Relaxed structures from a DFT study of gaseous GeCl4(NH3); name: amminetetrachlorogermanium

They can include metastable forms and fragments. An ion may have rearranged or come apart. Learned potentials proposed many of the starting structures.

The neutral form of GeCl4(NH3) (4 Cl, 1 Ge, 3 H and 1 N atoms, singlet), relaxed in ωB97X-D3(BJ):
9
pbc="F F F"
Ge 0.88 0.137 -0.334
Cl 2.887 0.447 -1.095
Cl 1.277 0.68 1.712
Cl -0.117 1.567 -1.598
Cl 0.721 -1.953 -0.828
N -1.172 -0.182 0.445
H -1.783 -0.487 -0.306
H -1.159 -0.892 1.171
H -1.533 0.683 0.834

The cation of GeCl4(NH3) (4 Cl, 1 Ge, 3 H and 1 N atoms, charge +1, doublet), relaxed in ωB97X-D3(BJ):
9
pbc="F F F"
Ge 1.529 0.815 -0.139
Cl 2.86 0.709 -1.727
Cl 2.384 1.312 1.687
Cl -0.168 1.995 -0.568
Cl 0.705 -1.225 0.098
N -1.703 -0.918 0.161
H -1.976 -1.578 -0.561
H -1.892 -1.18 1.123
H -1.739 0.071 -0.074

The anion of GeCl4(NH3) (4 Cl, 1 Ge, 3 H and 1 N atoms, charge -1, doublet), relaxed in ωB97X-D3(BJ):
9
pbc="F F F"
Ge -0.484 0.495 1.097
Cl 1.821 0.734 1.53
Cl -2.244 -0.951 0.489
Cl -1.358 1.507 2.857
Cl -0.728 2.048 -0.463
N 0.868 -1.113 -1.599
H 0.564 -0.183 -1.873
H 1.514 -0.973 -0.828
H 0.046 -1.565 -1.21

The neutral form of GeCl3(NH3) (3 Cl, 1 Ge, 3 H and 1 N atoms, doublet), relaxed in ωB97X-D3(BJ):
8
pbc="F F F"
Ge -0.561 -0.969 0.506
Cl -1.982 -0.84 -1.232
Cl 1.406 -2.027 0.251
Cl -0.876 0.357 2.292
N 0.387 0.669 -0.349
H -0.268 1.443 -0.417
H 1.177 0.944 0.228
H 0.717 0.424 -1.279

The cation of GeCl3(NH3) (3 Cl, 1 Ge, 3 H and 1 N atoms, charge +1, singlet), relaxed in ωB97X-D3(BJ):
8
pbc="F F F"
Ge -0.44 -0.757 0.405
Cl -2.001 -1.12 -0.915
Cl 1.06 -2.193 0.43
Cl -0.991 -0.01 2.262
N 0.468 0.804 -0.43
H -0.17 1.599 -0.508
H 1.273 1.101 0.125
H 0.801 0.576 -1.369

The anion of GeCl3(NH3) (3 Cl, 1 Ge, 3 H and 1 N atoms, charge -1, singlet), relaxed in ωB97X-D3(BJ):
8
pbc="F F F"
Ge -1.471 -1.711 0.775
Cl -1.612 -0.952 -1.383
Cl 0.799 -2.023 0.812
Cl -1.477 0.344 1.789
N 1.134 1.317 -0.599
H 1.608 0.5 -0.223
H 0.497 1.59 0.144
H 0.521 0.933 -1.314
